Relaxed structures: R-3m RbHoO2(0001) on Cmcm InBr(010)

12 cells of RbHoO2(0001) on 6 of InBr(010), with [11-20] along [20-1]; the film is strained by +3.0% and −3.6% in the plane and +0.2% along its normal. The learned potential PET-MAD placed the film on the substrate, for up to three pairs of terminations. DFT then relaxed up to 6 Å on each side of the interface, with the rest of the substrate held and the rest of the film rigid, and the same atoms of each slab alone.

The interface (48 Br, 36 Ho, 48 In, 72 O and 36 Rb atoms), relaxed in r2SCAN+rVV10:
240
Lattice="8.9983 4.5398 0 -8.9983 9.0797 0 0 0 57.6" pbc="T T F"
In 0.002 3.402 6.726
In 4.501 3.402 6.726
In -4.498 7.942 6.726
In 0.002 7.942 6.726
In 4.501 7.942 6.726
In 0.002 12.482 6.726
Br 2.249 1.142 7.314
Br -2.25 5.682 7.314
Br 2.249 5.682 7.314
Br 6.748 5.682 7.314
Br -2.25 10.221 7.314
Br 2.249 10.221 7.314
Br 0 3.412 9.717
Br 4.5 3.412 9.717
Br -4.499 7.952 9.717
Br 0 7.952 9.717
Br 4.499 7.952 9.717
Br 0 12.492 9.717
In 2.25 1.138 10.297
In -2.249 5.678 10.297
In 2.25 5.678 10.297
In 6.75 5.678 10.297
In -2.249 10.218 10.297
In 2.25 10.218 10.297
In -2.25 3.405 12.869
In 2.25 3.405 12.869
In 6.749 3.405 12.869
In -6.749 7.945 12.869
In -2.25 7.945 12.869
In 2.25 7.945 12.869
Br 0 1.135 13.463
Br -4.499 5.675 13.463
Br 0 5.675 13.463
Br 4.499 5.675 13.463
Br -4.499 10.215 13.463
Br 0 10.215 13.463
Br -2.25 3.405 15.854
Br 2.25 3.405 15.854
Br 6.749 3.405 15.854
Br -6.749 7.945 15.854
Br -2.25 7.945 15.854
Br 2.25 7.945 15.854
In 0 1.135 16.448
In -4.499 5.675 16.448
In 0 5.675 16.448
In 4.499 5.675 16.448
In -4.499 10.215 16.448
In 0 10.215 16.448
In 0 3.405 18.977
In 4.499 3.405 18.977
In -4.499 7.945 18.977
In 0 7.945 18.977
In 4.499 7.945 18.977
In 0 12.485 18.977
Br 2.25 1.135 19.571
Br -2.25 5.675 19.571
Br 2.25 5.675 19.571
Br 6.749 5.675 19.571
Br -2.25 10.215 19.571
Br 2.25 10.215 19.571
Br 0 3.405 21.962
Br 4.499 3.405 21.962
Br -4.499 7.945 21.962
Br 0 7.945 21.962
Br 4.499 7.945 21.962
Br 0 12.485 21.962
In 2.25 1.135 22.556
In -2.25 5.675 22.556
In 2.25 5.675 22.556
In 6.749 5.675 22.556
In -2.25 10.215 22.556
In 2.25 10.215 22.556
In -2.209 3.395 25.014
In -6.714 7.93 25.028
In 2.31 3.441 25.067
In 6.693 3.39 25.099
In 2.166 7.919 25.058
In -2.21 7.966 25.108
Br 0.047 1.096 25.588
Br -4.477 5.616 25.584
Br 4.475 5.74 25.728
Br -0.006 5.657 25.753
Br -4.492 10.204 25.797
Br -0.044 10.266 25.768
Br -2.161 3.336 28.054
Br 2.298 3.467 28.136
Br -6.677 7.865 28.083
Br 2.145 7.946 28.128
Br 6.728 3.464 28.202
Br -2.283 7.934 28.21
In 0.134 1.114 28.433
In -4.526 5.553 28.427
In 0.022 5.549 28.719
In 4.457 5.837 28.663
In -4.451 10.11 28.743
In -0.084 10.338 28.705
Rb -0.896 0.922 31.902
Rb 2.123 2.442 31.852
Rb 5.18 3.848 31.871
Rb -3.81 6.243 31.906
Rb -0.85 7.785 31.863
Rb 2.207 9.204 31.853
O 0.142 2.624 33.702
O 3.149 4.131 33.695
O 6.142 5.641 33.708
O -5.841 6.407 33.703
O -2.843 7.929 33.711
O 0.155 9.437 33.699
O -2.921 4.63 33.806
O 0.075 6.15 33.786
O 3.082 7.656 33.799
O -5.921 9.93 33.791
O -2.915 11.431 33.811
O 0.071 12.955 33.8
Ho -1.895 2.86 34.784
Ho 1.106 4.375 34.77
Ho 4.107 5.882 34.767
Ho -4.891 8.16 34.78
Ho -1.886 9.67 34.79
Ho 1.112 11.184 34.767
Ho 1.122 0.94 34.928
Ho 4.117 2.451 34.934
Ho 7.122 3.963 34.945
Ho -1.871 6.237 34.934
Ho 1.126 7.75 34.927
Ho 4.124 9.262 34.938
O -0.887 1.117 36.043
O 2.11 2.63 36.036
O 5.108 4.14 36.042
O -0.853 4.463 35.981
O 2.142 5.974 35.976
O -3.884 6.414 36.041
O 5.143 7.484 35.984
O -0.881 7.925 36.042
O -6.851 8.248 35.978
O 2.112 9.44 36.037
O -3.855 9.759 35.988
O -0.848 11.272 35.989
Rb 0.145 2.767 38.097
Rb 3.144 4.281 38.097
Rb -2.855 4.659 38.097
Rb 6.144 5.794 38.097
Rb 0.145 6.172 38.097
Rb -5.854 6.551 38.097
Rb 3.144 7.685 38.097
Rb -2.855 8.064 38.097
Rb 0.145 9.577 38.097
Rb -5.854 9.955 38.097
Rb -2.855 11.469 38.097
Rb 0.145 12.982 38.097
O 1.138 0.986 40.2
O 4.138 2.499 40.2
O -1.861 2.878 40.2
O 7.137 4.013 40.2
O 1.138 4.391 40.2
O 4.138 5.904 40.2
O -1.861 6.282 40.2
O 1.138 7.796 40.2
O -4.86 8.174 40.2
O 4.138 9.309 40.2
O -1.861 9.687 40.2
O 1.138 11.201 40.2
Ho -0.854 1.128 41.341
Ho 2.145 2.641 41.341
Ho 5.145 4.155 41.341
Ho -0.854 4.533 41.341
Ho 2.145 6.046 41.341
Ho -3.854 6.425 41.341
Ho 5.145 7.559 41.341
Ho -0.854 7.938 41.341
Ho -6.853 8.316 41.341
Ho 2.145 9.451 41.341
Ho -3.854 9.829 41.341
Ho -0.854 11.343 41.341
O 0.153 2.783 42.484
O 3.152 4.296 42.484
O -2.847 4.675 42.484
O 6.152 5.81 42.484
O 0.153 6.188 42.484
O -5.846 6.566 42.484
O 3.152 7.701 42.484
O -2.847 8.08 42.484
O 0.153 9.593 42.484
O -5.846 9.971 42.484
O -2.847 11.484 42.484
O 0.153 12.998 42.484
Rb 1.145 1.002 44.585
Rb 4.144 2.515 44.585
Rb -1.855 2.893 44.585
Rb 7.143 4.028 44.585
Rb 1.145 4.407 44.585
Rb 4.144 5.92 44.585
Rb -1.855 6.298 44.585
Rb 1.145 7.812 44.585
Rb -4.854 8.19 44.585
Rb 4.144 9.325 44.585
Rb -1.855 9.703 44.585
Rb 1.145 11.216 44.585
O -0.822 1.15 46.634
O 2.177 2.664 46.634
O 5.176 4.177 46.634
O -3.822 6.447 46.634
O -0.822 7.96 46.634
O 2.177 9.473 46.634
O -0.852 4.615 46.685
O 2.147 6.128 46.685
O 5.146 7.641 46.685
O -6.851 8.398 46.685
O -3.852 9.911 46.685
O -0.852 11.424 46.685
Ho 0.167 2.842 47.761
Ho 3.166 4.355 47.761
Ho 6.165 5.868 47.761
Ho -5.832 6.625 47.761
Ho -2.833 8.139 47.761
Ho 0.167 9.652 47.761
Ho -2.818 4.707 47.922
Ho 0.181 6.22 47.922
Ho 3.181 7.733 47.922
Ho -5.818 10.003 47.922
Ho -2.818 11.516 47.922
Ho 0.181 13.03 47.922
O -1.79 2.936 48.915
O 1.21 4.449 48.915
O 4.209 5.962 48.915
O -4.789 8.232 48.915
O -1.79 9.746 48.915
O 1.21 11.259 48.915
O 1.143 1.153 49.016
O 4.142 2.666 49.016
O 7.141 4.18 49.016
O -4.856 4.936 49.016
O -1.857 6.45 49.016
O 1.143 7.963 49.016
Rb -0.875 1.379 50.854
Rb 2.125 2.892 50.854
Rb 5.124 4.405 50.854
Rb -3.874 6.675 50.854
Rb -0.875 8.189 50.854
Rb 2.125 9.702 50.854

The strained slab of R-3m RbHoO2(0001) alone (36 Ho, 72 O and 36 Rb atoms), relaxed in r2SCAN+rVV10:
144
Lattice="8.9983 4.5398 0 -8.9983 9.0797 0 0 0 33.6" pbc="T T F"
Rb -0.832 0.906 7.375
Rb 2.167 2.417 7.375
Rb 5.165 3.938 7.374
Rb -3.829 6.2 7.375
Rb -0.833 7.72 7.374
Rb 2.167 9.232 7.375
O 0.156 2.627 9.138
O 3.155 4.141 9.138
O 6.155 5.654 9.139
O -5.843 6.411 9.138
O -2.843 7.924 9.138
O 0.156 9.438 9.138
O -2.919 4.636 9.245
O 0.08 6.15 9.243
O 3.08 7.663 9.244
O -5.918 9.932 9.244
O -2.919 11.447 9.243
O 0.081 12.96 9.244
Ho -1.89 2.866 10.235
Ho 1.109 4.379 10.234
Ho 4.109 5.892 10.235
Ho -4.889 8.162 10.234
Ho -1.89 9.676 10.234
Ho 1.109 11.189 10.235
Ho 1.127 0.94 10.4
Ho 4.127 2.454 10.399
Ho 7.126 3.967 10.399
Ho -1.872 6.237 10.399
Ho 1.127 7.75 10.399
Ho 4.127 9.264 10.399
O -0.85 4.467 11.432
O 2.149 5.98 11.432
O 5.149 7.493 11.433
O -6.849 8.25 11.433
O -3.849 9.764 11.432
O -0.85 11.277 11.432
O -0.884 1.126 11.489
O 2.115 2.639 11.488
O 5.114 4.152 11.488
O -3.884 6.422 11.489
O -0.884 7.936 11.488
O 2.115 9.449 11.488
Rb 0.149 2.78 13.556
Rb 3.148 4.294 13.556
Rb -2.85 4.672 13.556
Rb 6.148 5.807 13.556
Rb 0.149 6.185 13.556
Rb -5.85 6.564 13.556
Rb 3.149 7.699 13.556
Rb -2.85 8.077 13.556
Rb 0.149 9.59 13.556
Rb -5.85 9.969 13.556
Rb -2.85 11.482 13.556
Rb 0.149 12.995 13.556
O 1.143 0.999 15.658
O 4.142 2.512 15.658
O -1.857 2.891 15.658
O 7.141 4.026 15.658
O 1.143 4.404 15.658
O 4.142 5.917 15.658
O -1.857 6.296 15.658
O 1.143 7.809 15.658
O -4.856 8.187 15.658
O 4.142 9.322 15.658
O -1.857 9.701 15.658
O 1.143 11.214 15.658
Ho -0.85 1.141 16.8
Ho 2.15 2.655 16.8
Ho 5.149 4.168 16.8
Ho -0.85 4.546 16.8
Ho 2.149 6.059 16.8
Ho -3.849 6.438 16.8
Ho 5.149 7.573 16.8
Ho -0.85 7.951 16.8
Ho -6.849 8.329 16.8
Ho 2.15 9.464 16.8
Ho -3.849 9.843 16.8
Ho -0.85 11.356 16.8
O 0.157 2.796 17.942
O 3.156 4.31 17.942
O -2.843 4.688 17.942
O 6.156 5.823 17.942
O 0.157 6.201 17.942
O -5.842 6.58 17.942
O 3.156 7.714 17.942
O -2.843 8.093 17.942
O 0.157 9.606 17.942
O -5.842 9.984 17.942
O -2.843 11.498 17.942
O 0.157 13.011 17.942
Rb 1.149 1.015 20.044
Rb 4.148 2.528 20.044
Rb -1.851 2.907 20.044
Rb 7.148 4.042 20.044
Rb 1.149 4.42 20.044
Rb 4.148 5.933 20.044
Rb -1.851 6.311 20.044
Rb 1.149 7.825 20.044
Rb -4.85 8.203 20.044
Rb 4.148 9.338 20.044
Rb -1.851 9.716 20.044
Rb 1.149 11.23 20.044
O -0.818 1.164 22.093
O 2.181 2.677 22.093
O 5.181 4.19 22.093
O -0.848 4.628 22.144
O 2.151 6.141 22.144
O -3.818 6.46 22.093
O 5.151 7.654 22.144
O -0.818 7.973 22.093
O -6.847 8.411 22.144
O 2.181 9.487 22.093
O -3.848 9.924 22.144
O -0.848 11.438 22.144
Ho 0.171 2.855 23.22
Ho 3.17 4.369 23.22
Ho 6.17 5.882 23.22
Ho -5.828 6.638 23.22
Ho -2.829 8.152 23.22
Ho 0.171 9.665 23.22
Ho -2.814 4.72 23.381
Ho 0.185 6.233 23.381
Ho 3.185 7.746 23.381
Ho -5.813 10.016 23.381
Ho -2.814 11.529 23.381
Ho 0.186 13.043 23.381
O -1.785 2.949 24.374
O 1.214 4.462 24.374
O 4.214 5.976 24.374
O -4.785 8.245 24.374
O -1.785 9.759 24.374
O 1.214 11.272 24.374
O 1.147 1.166 24.475
O 4.146 2.68 24.475
O 7.146 4.193 24.475
O -4.852 4.949 24.475
O -1.853 6.463 24.475
O 1.147 7.976 24.475
Rb -0.871 1.392 26.313
Rb 2.129 2.905 26.313
Rb 5.128 4.419 26.313
Rb -3.87 6.689 26.313
Rb -0.87 8.202 26.313
Rb 2.129 9.715 26.313
